Relaxed structures from a DFT study of Y on Ge's site in Ge (Fd-3m); at the measured lattice

They can include metastable forms, forms that only their symmetry keeps from distorting, and reference structures, such as a clean host or a free molecule. Many lattices were held, and may come from another functional. Learned potentials proposed many of the starting structures, and made any amorphous part.

A supercell with the defect (215 Ge and 1 Y atoms, charge +1), relaxed in r2SCAN:
216
Lattice="-16.9712 0.0001 0 -0.0001 16.9732 0 0 0 -16.9735" pbc="T T T"
Y -16.706 9.671 -16.742
Ge -16.268 0.712 -16.265
Ge -10.6 0.729 -16.264
Ge -4.961 0.72 -16.261
Ge -13.45 3.544 -16.276
Ge -7.801 3.532 -16.264
Ge -2.128 3.534 -16.27
Ge -5.004 6.32 -16.253
Ge -16.287 6.382 -16.282
Ge -10.617 6.379 -16.277
Ge -13.454 9.218 -16.29
Ge -7.783 9.194 -16.267
Ge -2.368 9.272 -16.343
Ge -10.602 12.028 -16.274
Ge -4.968 12.039 -16.252
Ge -16.314 12.302 -16.311
Ge -13.386 14.913 -16.257
Ge -7.79 14.861 -16.261
Ge -2.144 14.873 -16.252
Ge -12.026 2.139 -14.854
Ge -0.716 2.123 -14.853
Ge -3.558 4.931 -14.856
Ge -14.858 4.968 -14.858
Ge -9.21 4.958 -14.855
Ge -12.043 7.787 -14.859
Ge -9.191 10.616 -14.857
Ge -11.994 13.464 -14.863
Ge -6.381 2.127 -14.848
Ge -6.383 7.774 -14.846
Ge -0.834 7.76 -14.83
Ge -3.631 10.611 -14.79
Ge -14.822 10.732 -14.818
Ge -6.381 13.451 -14.846
Ge -0.715 13.542 -14.78
Ge -14.843 16.286 -14.846
Ge -9.193 16.284 -14.848
Ge -3.551 16.287 -14.843
Ge -16.285 9.213 -13.453
Ge -10.617 9.204 -13.451
Ge -2.132 12.028 -13.451
Ge -13.434 0.726 -13.433
Ge -7.778 0.708 -13.422
Ge -2.131 0.716 -13.425
Ge -16.275 3.544 -13.447
Ge -10.615 3.543 -13.438
Ge -4.965 3.528 -13.426
Ge -2.178 6.324 -13.396
Ge -13.447 6.372 -13.444
Ge -7.798 6.363 -13.436
Ge -5.005 9.181 -13.392
Ge -7.783 12.024 -13.429
Ge -13.39 12.094 -13.391
Ge -16.254 14.915 -13.382
Ge -10.594 14.865 -13.426
Ge -4.96 14.858 -13.433
Ge -14.853 2.138 -12.026
Ge -9.197 2.126 -12.021
Ge -3.546 2.12 -12.01
Ge -0.709 4.938 -12.01
Ge -12.027 4.955 -12.028
Ge -6.38 4.95 -12.023
Ge -14.858 7.786 -12.04
Ge -9.21 7.782 -12.03
Ge -3.559 7.784 -12.002
Ge -12.008 10.608 -12.01
Ge -6.39 10.61 -11.996
Ge -0.721 10.623 -12.025
Ge -9.184 13.444 -12.013
Ge -3.539 13.442 -12.025
Ge -14.856 13.464 -11.994
Ge -12.018 16.279 -12.02
Ge -6.362 16.266 -12.006
Ge -0.713 16.301 -11.989
Ge -16.261 0.728 -10.597
Ge -10.601 0.709 -10.601
Ge -4.948 0.7 -10.59
Ge -13.436 3.541 -10.613
Ge -7.782 3.53 -10.602
Ge -2.128 3.522 -10.595
Ge -16.275 6.374 -10.616
Ge -10.615 6.366 -10.615
Ge -4.965 6.353 -10.6
Ge -13.45 9.203 -10.616
Ge -7.801 9.192 -10.605
Ge -2.128 9.197 -10.607
Ge -16.274 12.027 -10.602
Ge -10.594 12.033 -10.594
Ge -4.953 12.026 -10.605
Ge -13.425 14.866 -10.593
Ge -7.771 14.85 -10.591
Ge -2.129 14.854 -10.602
Ge -12.019 2.124 -9.196
Ge -6.365 2.113 -9.186
Ge -0.713 2.107 -9.18
Ge -9.197 4.948 -9.199
Ge -3.546 4.938 -9.193
Ge -14.853 4.954 -9.211
Ge -12.026 7.782 -9.211
Ge -6.381 7.775 -9.199
Ge -0.716 7.78 -9.195
Ge -14.853 10.616 -9.193
Ge -9.176 10.61 -9.182
Ge -3.538 10.613 -9.192
Ge -12.009 13.444 -9.186
Ge -6.354 13.433 -9.178
Ge -0.713 13.444 -9.188
Ge -14.846 16.283 -9.192
Ge -9.184 16.264 -9.185
Ge -3.533 16.258 -9.176
Ge -13.42 0.704 -7.776
Ge -7.77 0.696 -7.769
Ge -2.115 0.681 -7.753
Ge -16.262 3.525 -7.801
Ge -10.601 3.528 -7.781
Ge -4.949 3.518 -7.773
Ge -7.778 6.349 -7.78
Ge -13.434 6.361 -7.798
Ge -2.13 6.353 -7.788
Ge -16.268 9.192 -7.785
Ge -10.6 9.192 -7.801
Ge -4.961 9.189 -7.792
Ge -13.43 12.028 -7.784
Ge -7.751 12.018 -7.752
Ge -2.115 12.012 -7.771
Ge -10.591 14.849 -7.77
Ge -4.937 14.838 -7.757
Ge -16.263 14.862 -7.786
Ge -14.846 2.12 -6.382
Ge -9.184 2.112 -6.364
Ge -3.533 2.104 -6.357
Ge -12.018 4.948 -6.378
Ge -6.362 4.934 -6.365
Ge -0.713 4.916 -6.4
Ge -14.843 7.773 -6.385
Ge -9.193 7.775 -6.383
Ge -3.551 7.771 -6.384
Ge -11.988 10.616 -6.398
Ge -0.698 10.6 -6.357
Ge -14.846 13.45 -6.381
Ge -9.173 13.434 -6.355
Ge -12.005 16.263 -6.362
Ge -6.352 16.253 -6.353
Ge -6.326 10.597 -6.33
Ge -3.516 13.415 -6.334
Ge -0.705 16.231 -6.329
Ge -16.263 0.714 -4.961
Ge -13.425 3.521 -4.965
Ge -2.129 3.531 -4.952
Ge -16.254 6.31 -5.013
Ge -10.595 6.353 -4.964
Ge -4.96 6.36 -4.957
Ge -13.386 9.184 -5.012
Ge -7.79 9.189 -4.96
Ge -2.142 9.179 -4.97
Ge -16.257 12.042 -4.965
Ge -10.603 12.027 -4.951
Ge -13.436 14.858 -4.957
Ge -10.591 0.697 -4.948
Ge -4.937 0.685 -4.937
Ge -7.771 3.518 -4.949
Ge -4.886 11.994 -4.887
Ge -7.753 14.835 -4.934
Ge -2.096 14.79 -4.889
Ge -14.856 4.922 -3.562
Ge -0.713 7.708 -3.64
Ge -11.995 7.79 -3.563
Ge -6.381 7.774 -3.55
Ge -14.781 10.617 -3.637
Ge -12.009 2.114 -3.543
Ge -6.354 2.106 -3.532
Ge -0.713 2.116 -3.542
Ge -9.184 4.941 -3.543
Ge -3.538 4.954 -3.54
Ge -9.186 10.616 -3.541
Ge -12.023 13.444 -3.543
Ge -6.328 13.414 -3.513
Ge -3.516 16.235 -3.515
Ge -14.846 16.282 -3.549
Ge -9.173 16.256 -3.534
Ge -3.428 10.587 -3.43
Ge -0.705 13.329 -3.428
Ge -16.314 9.24 -2.399
Ge -13.391 6.319 -2.191
Ge -13.43 0.712 -2.127
Ge -7.751 0.68 -2.117
Ge -2.115 0.7 -2.111
Ge -16.274 3.53 -2.125
Ge -10.594 3.522 -2.132
Ge -4.952 3.533 -2.125
Ge -7.783 6.356 -2.124
Ge -2.131 6.38 -2.127
Ge -10.602 9.201 -2.127
Ge -4.967 9.179 -2.138
Ge -13.447 12.031 -2.131
Ge -7.769 12.013 -2.112
Ge -4.887 14.789 -2.093
Ge -16.257 14.866 -2.142
Ge -10.603 14.852 -2.126
Ge -1.873 11.765 -1.862
Ge -14.823 7.745 -0.829
Ge -14.853 2.12 -0.715
Ge -9.176 2.109 -0.709
Ge -3.538 2.119 -0.712
Ge -12.008 4.938 -0.707
Ge -6.39 4.923 -0.709
Ge -0.721 4.953 -0.721
Ge -3.631 7.719 -0.708
Ge -9.191 7.784 -0.716
Ge -12.021 10.624 -0.723
Ge -6.353 10.601 -0.7
Ge -3.428 13.331 -0.687
Ge -9.185 13.442 -0.715
Ge -14.781 13.537 -0.717
Ge -6.326 16.231 -0.696
Ge -11.988 16.299 -0.715
Ge -0.698 16.257 -0.7
